Relaxed structures: Pnma SrZrO3(101) on P42/nmc ZrO2(001)

1 cell of SrZrO3(101) on 5 of ZrO2(001), with [10-1] along [120]; the film is strained by −2.0% and −2.0% in the plane and +1.6% along its normal. The learned potential PET-MAD placed the film on the substrate, for up to three pairs of terminations. DFT then relaxed up to 6 Å on each side of the interface, with the rest of the substrate held and the rest of the film rigid, and the same atoms of each slab alone.

The interface (130 O, 20 Sr and 55 Zr atoms), relaxed in r2SCAN+rVV10:
205
Lattice="3.5958 7.1917 0 -7.1917 3.5958 0 0 0 51.84" pbc="T T F"
O -5.412 3.603 6.726
O -1.817 3.603 6.726
O 1.779 3.603 6.726
O -1.817 7.199 6.726
O 1.779 7.199 6.726
Zr -1.815 1.804 7.674
Zr -5.41 5.4 7.674
Zr -1.815 5.4 7.674
Zr 1.781 5.4 7.674
Zr -1.815 8.995 7.674
O -3.612 1.808 8.611
O -0.016 1.808 8.611
O -3.612 5.404 8.611
O -0.016 5.404 8.611
O -3.612 9 8.611
O -5.41 3.605 9.343
O -1.815 3.605 9.343
O 1.781 3.605 9.343
O -1.815 7.201 9.343
O 1.781 7.201 9.343
Zr -3.615 3.597 10.313
Zr -0.019 3.597 10.313
Zr -3.615 7.193 10.313
Zr -0.019 7.193 10.313
Zr 3.577 7.193 10.313
O -0.006 1.799 11.319
O -3.602 5.395 11.319
O -0.006 5.395 11.319
O -3.602 8.991 11.319
O -0.006 8.991 11.319
O -5.395 3.596 11.923
O -1.799 3.596 11.923
O 1.796 3.596 11.923
O -1.8 7.192 11.923
O 1.796 7.192 11.923
Zr -1.798 1.798 12.933
Zr -5.394 5.394 12.933
Zr -1.798 5.394 12.933
Zr 1.798 5.394 12.933
Zr -1.798 8.99 12.933
O -3.596 1.798 13.974
O 0 1.798 13.974
O -3.596 5.394 13.974
O 0 5.394 13.974
O -3.596 8.99 13.974
O -5.394 3.596 14.492
O -1.798 3.596 14.492
O 1.798 3.596 14.492
O -1.798 7.192 14.492
O 1.798 7.192 14.492
Zr 0 0 15.534
Zr -3.596 3.596 15.534
Zr 0 3.596 15.534
Zr -3.596 7.192 15.534
Zr 0 7.192 15.534
O -3.596 1.798 16.575
O 0 1.798 16.575
O -3.596 5.394 16.575
O 0 5.394 16.575
O -3.596 8.99 16.575
O -5.394 3.596 17.093
O -1.798 3.596 17.093
O 1.798 3.596 17.093
O -1.798 7.192 17.093
O 1.798 7.192 17.093
Zr -1.798 1.798 18.134
Zr -5.394 5.394 18.134
Zr -1.798 5.394 18.134
Zr 1.798 5.394 18.134
Zr -1.798 8.99 18.134
O -3.599 1.803 19.135
O -3.595 5.266 19.107
O -0.001 1.81 19.184
O 0.013 5.357 19.161
O -3.607 8.992 19.223
O 1.795 7.196 19.618
O -5.423 3.58 19.746
O -1.814 7.183 19.701
O -1.773 3.565 19.75
O -5.349 7.166 19.775
Zr -3.619 3.628 20.71
Zr 0.008 3.573 20.741
Zr 0.03 7.226 20.71
Zr 3.528 7.219 20.724
Zr -3.548 7.394 20.83
O -3.648 1.823 21.658
O 0.008 5.381 21.736
O -3.495 5.473 21.683
O 0.199 1.771 21.805
O -3.392 9.158 21.887
O 1.741 7.257 22.135
O -1.802 7.252 22.343
O -1.667 3.493 22.431
O -5.115 3.697 22.489
O -5.177 7.37 22.456
Zr -1.765 5.384 23.148
Zr -5.149 5.528 23.277
Zr -1.543 9.056 23.302
Zr -1.486 1.628 23.446
Zr 1.539 5.532 23.562
O -0.254 5.856 24.291
O 0.263 8.815 24.323
O 0.409 2.237 24.371
O -3.406 5.234 24.366
O 2.6 7.07 24.411
O -2.327 9.101 25.132
O 1.917 4.67 25.445
O -1.037 3.757 26.318
Zr 0.844 2.961 26.408
Zr 2.799 6.517 26.411
Zr -0.741 8.31 26.357
Zr -2.797 4.821 26.453
O -1.861 6.64 26.614
O -3.741 3.005 26.824
O 1.021 7.331 26.823
O 0.108 1.048 26.857
O -4.566 5.737 26.932
Sr -1.781 2.171 28.338
O 0.792 3.451 28.439
Sr -0.127 5.724 28.412
O -4.17 9.587 28.372
Sr -5.376 3.793 28.528
O -2.413 4.788 28.534
O -1.164 8.375 28.461
Sr -3.532 7.24 28.629
O -0.281 1.298 30.175
O -4.603 5.381 30.238
O 0.774 7.052 30.292
O -3.149 2.739 30.361
Zr 0.927 2.952 30.526
Zr 2.755 6.524 30.525
Zr -0.85 8.364 30.536
Zr -2.68 4.715 30.582
O 2.184 4.573 30.838
O -2.061 6.696 30.788
O -2.449 9.64 30.772
O -0.732 4.095 30.912
Sr -1.711 2.138 32.466
Sr 0.105 5.774 32.526
O 1.065 2.559 32.62
O -3.039 4.614 32.62
O 2.607 6.915 32.621
O -0.48 8.453 32.622
Sr -3.627 7.296 32.715
Sr -5.406 3.742 32.775
O -2.788 8.972 34.331
O 1.497 4.889 34.407
O -1.434 6.354 34.41
O -1.06 3.439 34.497
Zr 0.93 2.924 34.705
Zr -2.666 4.722 34.705
Zr 2.727 6.521 34.704
Zr -0.868 8.319 34.704
O -4.27 6.007 34.913
O 0.365 0.959 35.002
O -3.897 3.09 35.001
O 1.052 7.664 35.08
Sr 0.074 5.706 36.633
Sr -1.706 2.151 36.694
O 0.796 3.292 36.789
O -2.292 4.83 36.789
O 2.849 6.128 36.788
O -1.255 8.183 36.788
Sr -5.438 3.672 36.882
Sr -3.622 7.311 36.943
O -4.6 5.349 38.498
O -0.315 1.266 38.574
O -3.245 2.731 38.578
O 0.724 7.008 38.664
Zr 0.915 2.898 38.872
Zr -2.68 4.696 38.872
Zr 2.715 6.493 38.872
Zr -0.882 8.291 38.873
O -2.486 9.575 39.081
O -0.759 4.041 39.248
O 2.149 4.528 39.17
O -2.113 6.659 39.169
Sr -1.744 2.074 40.796
O 1.05 2.536 40.937
O -3.048 4.582 40.937
Sr 0.076 5.715 40.851
O 2.57 6.828 40.95
Sr -3.649 7.256 41.016
O -0.526 8.375 40.951
Sr -5.424 3.707 41.084
O -1.121 3.317 42.842
O 1.387 4.885 42.839
O -1.372 6.264 42.838
O -2.867 8.816 42.766
Zr 0.913 2.874 43.064
Zr -2.697 4.678 43.062
Zr 2.69 6.488 43.076
Zr -0.873 8.269 43.076
O -4.021 3.09 43.242
O -6.755 4.458 43.237
O -4.258 6.033 43.197
O 1.083 7.726 43.438
Sr 0.015 5.603 44.91
Sr -1.666 2.229 44.988
Sr -3.563 7.428 45.042
O 0.707 3.114 45.1
Sr -5.508 3.539 45.077
O -2.379 4.657 45.1
O 2.898 6.179 45.121
O -1.242 8.24 45.12

The strained slab of Pnma SrZrO3(101) alone (60 O, 20 Sr and 20 Zr atoms), relaxed in r2SCAN+rVV10:
100
Lattice="3.5958 7.1917 0 -7.1917 3.5958 0 0 0 33.6" pbc="T T F"
O -2.66 9.218 7.181
O -0.979 3.59 7.466
O 1.662 4.846 7.481
O -1.56 6.457 7.483
Zr 2.804 6.496 7.729
Zr -0.924 8.36 7.729
Zr 0.936 2.995 7.773
Zr -2.605 4.765 7.773
O 1.016 7.581 7.915
O -4.391 5.757 8.006
O 0.172 1.092 8.056
O -3.669 3.013 8.056
Sr -1.722 2.104 9.522
Sr 0.104 5.757 9.492
O 0.822 3.356 9.743
Sr -5.377 3.786 9.701
O -2.248 4.889 9.743
O 2.921 6.154 9.714
O -1.268 8.25 9.715
Sr -3.616 7.305 9.843
O -4.575 5.388 11.42
O -0.31 1.323 11.517
O -3.194 2.765 11.52
O 0.75 7.048 11.561
Zr 0.936 2.937 11.818
Zr -2.651 4.73 11.818
Zr 2.753 6.546 11.809
Zr -0.855 8.349 11.809
O -2.446 9.646 12.02
O 2.188 4.572 12.096
O -2.095 6.713 12.094
O -0.728 4.093 12.175
Sr -1.707 2.135 13.728
Sr 0.109 5.771 13.789
O 1.069 2.556 13.883
O -3.035 4.612 13.883
O 2.611 6.913 13.883
O -0.476 8.45 13.884
Sr -5.402 3.74 14.037
Sr -3.622 7.293 13.977
O -2.784 8.97 15.593
O 1.501 4.887 15.669
O -1.43 6.352 15.672
O -1.056 3.436 15.759
Zr 0.934 2.922 15.967
Zr -2.662 4.72 15.967
Zr 2.731 6.518 15.966
Zr -0.864 8.316 15.966
O -4.266 6.004 16.175
O 0.369 0.957 16.264
O -3.893 3.087 16.263
O 1.057 7.661 16.342
Sr 0.078 5.703 17.895
Sr -1.702 2.148 17.956
O -1.25 8.18 18.05
O 0.8 3.29 18.051
Sr -5.434 3.67 18.144
O -2.288 4.827 18.051
O 2.853 6.125 18.05
Sr -3.618 7.308 18.204
O -0.311 1.264 19.836
O -3.241 2.729 19.84
O -4.596 5.347 19.76
O 0.728 7.005 19.926
Zr 0.92 2.895 20.134
Zr -2.676 4.693 20.134
Zr 2.719 6.49 20.134
Zr -0.878 8.288 20.135
O -2.482 9.573 20.343
O 2.153 4.525 20.432
O -2.109 6.656 20.431
O -0.755 4.038 20.51
Sr -1.74 2.071 22.058
Sr 0.08 5.712 22.113
O 1.054 2.533 22.199
O -3.044 4.58 22.199
O 2.575 6.825 22.212
O -0.521 8.373 22.213
Sr -5.42 3.704 22.346
Sr -3.644 7.254 22.278
O -2.862 8.813 24.028
O -1.117 3.314 24.104
O 1.391 4.882 24.101
O -1.368 6.261 24.1
Zr 0.917 2.872 24.326
Zr -2.692 4.676 24.324
Zr 2.694 6.485 24.338
Zr -0.869 8.267 24.338
O -4.017 3.087 24.504
O -6.751 4.455 24.499
O -4.254 6.03 24.459
O 1.087 7.723 24.7
Sr 0.019 5.6 26.172
Sr -1.662 2.227 26.25
Sr -5.504 3.537 26.339
Sr -3.559 7.425 26.304
O 0.711 3.111 26.362
O -2.375 4.654 26.362
O 2.902 6.176 26.383
O -1.238 8.237 26.383

The interface (130 O, 20 Sr and 55 Zr atoms), relaxed in r2SCAN+rVV10:
205
Lattice="3.5958 7.1917 0 -7.1917 3.5958 0 0 0 53.76" pbc="T T F"
O -5.412 3.603 7.448
O -1.817 3.603 7.448
O 1.779 3.603 7.448
O -1.817 7.199 7.448
O 1.779 7.199 7.448
Zr -1.815 1.804 8.396
Zr -5.41 5.4 8.396
Zr -1.815 5.4 8.396
Zr 1.781 5.4 8.396
Zr -1.815 8.995 8.396
O -3.612 1.808 9.333
O -0.016 1.808 9.333
O -3.612 5.404 9.333
O -0.016 5.404 9.333
O -3.612 9 9.333
O -5.41 3.605 10.065
O -1.815 3.605 10.065
O 1.781 3.605 10.065
O -1.815 7.201 10.065
O 1.781 7.201 10.065
Zr -3.615 3.597 11.036
Zr -0.019 3.597 11.036
Zr -3.615 7.193 11.036
Zr -0.019 7.193 11.036
Zr 3.577 7.193 11.036
O -0.006 1.799 12.041
O -3.602 5.395 12.041
O -0.006 5.395 12.041
O -3.602 8.991 12.041
O -0.006 8.991 12.041
O -5.395 3.596 12.646
O -1.799 3.596 12.646
O 1.796 3.596 12.646
O -1.8 7.192 12.646
O 1.796 7.192 12.646
Zr -1.798 1.798 13.655
Zr -5.394 5.394 13.655
Zr -1.798 5.394 13.655
Zr 1.798 5.394 13.655
Zr -1.798 8.99 13.655
O -3.596 1.798 14.696
O 0 1.798 14.696
O -3.596 5.394 14.696
O 0 5.394 14.696
O -3.596 8.99 14.696
O -5.394 3.596 15.215
O -1.798 3.596 15.215
O 1.798 3.596 15.215
O -1.798 7.192 15.215
O 1.798 7.192 15.215
Zr 0 0 16.256
Zr -3.596 3.596 16.256
Zr 0 3.596 16.256
Zr -3.596 7.192 16.256
Zr 0 7.192 16.256
O -3.596 1.798 17.297
O 0 1.798 17.297
O -3.596 5.394 17.297
O 0 5.394 17.297
O -3.596 8.99 17.297
O -5.394 3.596 17.815
O -1.798 3.596 17.815
O 1.798 3.596 17.815
O -1.798 7.192 17.815
O 1.798 7.192 17.815
Zr -1.798 1.798 18.856
Zr -5.394 5.394 18.856
Zr -1.798 5.394 18.856
Zr 1.798 5.394 18.856
Zr -1.798 8.99 18.856
O -3.596 1.873 19.839
O -3.609 5.378 19.838
O -0.001 1.823 19.895
O 0.022 5.425 19.858
O -3.603 8.958 19.887
O -1.802 3.626 20.386
O -1.768 7.183 20.387
O 1.81 7.209 20.549
O -5.449 3.608 20.55
O 1.783 3.592 20.614
Zr -3.577 3.649 21.424
Zr -3.512 7.224 21.435
Zr -0.081 3.522 21.463
Zr -0.015 7.048 21.504
Zr 3.59 7.193 21.595
O -3.615 5.447 22.35
O -0.217 5.271 22.389
O -0.127 8.973 22.392
O -3.576 8.972 22.525
O -0.211 1.801 22.558
O -2.013 3.56 23.032
O -1.81 7.164 23.02
O 1.578 6.989 23.343
O -5.592 3.746 23.463
Zr -2.051 1.736 23.93
Zr -1.816 8.988 23.945
Zr -1.95 5.363 23.951
O 1.612 3.632 24.053
Zr -5.743 5.409 24.79
Zr 1.831 5.458 24.817
O -3.646 5.408 24.993
O -0.293 5.338 25.067
O -0.114 9.034 25.123
O -0.659 1.528 25.289
O -3.22 8.821 25.306
O 1.863 5.68 26.84
O -5.739 5.497 26.855
Sr -5.216 2.825 27.142
Sr -3.464 6.463 27.159
O -2.827 4.012 27.335
Sr 1.4 8.207 27.273
Sr -0.358 4.666 27.381
O -1.013 7.163 27.35
O -6.967 3.573 28.756
O -1.113 2.533 28.921
Zr 0.809 1.925 29.136
O -4.081 2.161 29.148
O -3.057 7.927 29.114
Zr 2.546 5.601 29.198
Zr -2.793 3.752 29.3
O 1.318 3.936 29.26
Zr -1.038 7.367 29.323
O 0.979 6.882 29.487
O -4.477 4.938 29.617
O -1.584 5.404 29.654
Sr -5.481 2.957 31.194
O 0.466 1.837 31.261
Sr -3.641 6.576 31.256
O -4.31 9.278 31.266
O -2.629 3.358 31.395
Sr -0.138 4.481 31.417
O -1.202 7.772 31.406
Sr -1.956 0.981 31.493
O 0.658 6.194 33.042
O -2.249 5.707 33.118
O -5.179 7.172 33.121
O -4.806 4.256 33.208
Zr 0.78 1.944 33.416
Zr -2.815 3.742 33.416
Zr 2.578 5.54 33.415
Zr -1.018 7.339 33.415
O -0.824 3.229 33.624
O -0.451 0.312 33.712
O -3.38 1.777 33.713
O -2.693 8.482 33.791
Sr -3.672 6.524 35.344
Sr -5.452 2.969 35.405
O -2.95 4.11 35.5
O 2.192 5.405 35.499
O -6.037 5.647 35.501
O -0.896 6.945 35.499
Sr 1.604 8.086 35.593
Sr -0.176 4.533 35.654
O -1.154 2.571 37.209
O -4.06 2.084 37.285
O -6.991 3.549 37.289
O -3.022 7.825 37.375
Zr 0.766 1.917 37.583
Zr -2.83 3.716 37.583
Zr 2.564 5.513 37.584
Zr -1.031 7.311 37.583
O 0.96 6.797 37.792
O 1.334 3.881 37.88
O -1.596 5.346 37.881
O -4.505 4.859 37.959
Sr -5.483 2.901 39.512
Sr -3.667 6.537 39.573
O 0.38 1.782 39.667
O -2.708 3.322 39.667
O -1.165 7.679 39.667
O -4.253 9.216 39.668
Sr -0.207 4.463 39.761
Sr 1.609 8.101 39.821
O 0.631 6.14 41.377
O -4.833 4.202 41.543
O -2.276 5.653 41.453
O -5.206 7.118 41.456
Zr 0.754 1.883 41.743
Zr -2.849 3.686 41.742
Zr 2.551 5.501 41.733
Zr -1.034 7.295 41.733
O -0.498 0.274 42.033
O -3.383 1.717 42.032
O -0.846 3.186 41.984
O -2.715 8.438 42.128
Sr -3.679 6.516 43.697
Sr -5.514 2.848 43.843
O -3.007 4.074 43.831
O 2.161 5.336 43.803
O -6.031 5.583 43.833
O -0.927 6.883 43.801
Sr -0.203 4.478 44.041
Sr 1.624 8.132 44.022
O -0.003 0.016 45.508
O -3.884 1.958 45.498
O -1.122 2.632 45.634
O -2.914 8.039 45.571
Zr 0.825 1.878 45.821
Zr -2.897 3.74 45.819
Zr 2.502 5.463 45.78
Zr -1.035 7.233 45.778
O 1.426 3.794 46.075
O -1.721 5.368 46.065
O 0.893 6.665 46.061
O -4.606 4.653 46.344

The strained slab of Pnma SrZrO3(101) alone (60 O, 20 Sr and 20 Zr atoms), relaxed in r2SCAN+rVV10:
100
Lattice="3.5958 7.1917 0 -7.1917 3.5958 0 0 0 33.6" pbc="T T F"
O -3.003 4.06 7.209
O -6.063 5.585 7.209
O 2.267 5.572 7.233
O -0.822 7.116 7.234
Sr -5.391 3.112 7.253
Sr -3.742 6.413 7.294
Sr -0.137 4.633 7.429
Sr 1.55 8.006 7.358
O -1.194 2.513 8.896
O -4.141 2.181 9.085
O -6.883 3.551 9.088
O -3.045 7.8 9.136
Zr 0.759 1.967 9.256
Zr -2.804 3.749 9.256
Zr 2.585 5.557 9.271
Zr -1.027 7.363 9.272
O 1.261 3.97 9.491
O -1.5 5.351 9.492
O 1.005 6.912 9.495
O -4.437 5.017 9.554
Sr -5.476 2.941 11.243
Sr -3.66 6.575 11.316
O 0.42 1.859 11.373
O -2.684 3.411 11.373
O -1.158 7.702 11.385
O -4.256 9.248 11.385
Sr -0.187 4.527 11.481
Sr 1.631 8.166 11.538
O 0.649 6.198 13.086
O -2.258 5.711 13.162
O -5.188 7.176 13.166
O -4.815 4.26 13.252
Zr 0.771 1.948 13.461
Zr -2.824 3.746 13.46
Zr 2.569 5.544 13.46
Zr -1.028 7.342 13.46
O -0.833 3.232 13.669
O -0.46 0.316 13.757
O -3.389 1.781 13.758
O -2.702 8.486 13.836
Sr -5.461 2.973 15.45
Sr -3.681 6.528 15.389
O -2.959 4.114 15.545
O 2.183 5.409 15.544
O -6.046 5.651 15.545
O -0.905 6.949 15.544
Sr 1.595 8.09 15.638
Sr -0.185 4.536 15.698
O -4.069 2.088 17.33
O -1.163 2.575 17.254
O -7 3.553 17.334
O -3.031 7.829 17.42
Zr 0.757 1.921 17.627
Zr -2.839 3.719 17.627
Zr 2.555 5.517 17.628
Zr -1.04 7.315 17.628
O 0.951 6.801 17.837
O 1.324 3.884 17.924
O -1.605 5.35 17.925
O -4.514 4.862 18.003
Sr -5.493 2.905 19.556
Sr -3.677 6.541 19.617
O 0.371 1.786 19.711
O -2.717 3.326 19.711
O -1.175 7.682 19.712
O -4.262 9.22 19.713
Sr -0.216 4.467 19.805
Sr 1.6 8.105 19.866
O 0.622 6.144 21.421
O -2.285 5.657 21.497
O -5.215 7.121 21.501
O -4.842 4.206 21.587
Zr 0.745 1.887 21.787
Zr -2.858 3.69 21.787
Zr 2.542 5.505 21.778
Zr -1.043 7.298 21.778
O -0.855 3.19 22.029
O -0.507 0.278 22.078
O -3.392 1.721 22.076
O -2.724 8.441 22.173
Sr -3.688 6.52 23.741
O 2.152 5.34 23.848
O -0.936 6.887 23.846
Sr -5.523 2.852 23.888
O -3.016 4.077 23.876
O -6.041 5.587 23.878
Sr -0.213 4.482 24.086
Sr 1.615 8.136 24.066
O -3.893 1.962 25.543
O -0.013 0.02 25.553
O -2.923 8.042 25.615
O -1.131 2.636 25.679
Zr 2.493 5.466 25.825
Zr -1.044 7.237 25.823
Zr 0.816 1.882 25.866
Zr -2.906 3.743 25.864
O 1.417 3.798 26.119
O -1.73 5.372 26.11
O 0.884 6.668 26.106
O -4.615 4.656 26.388
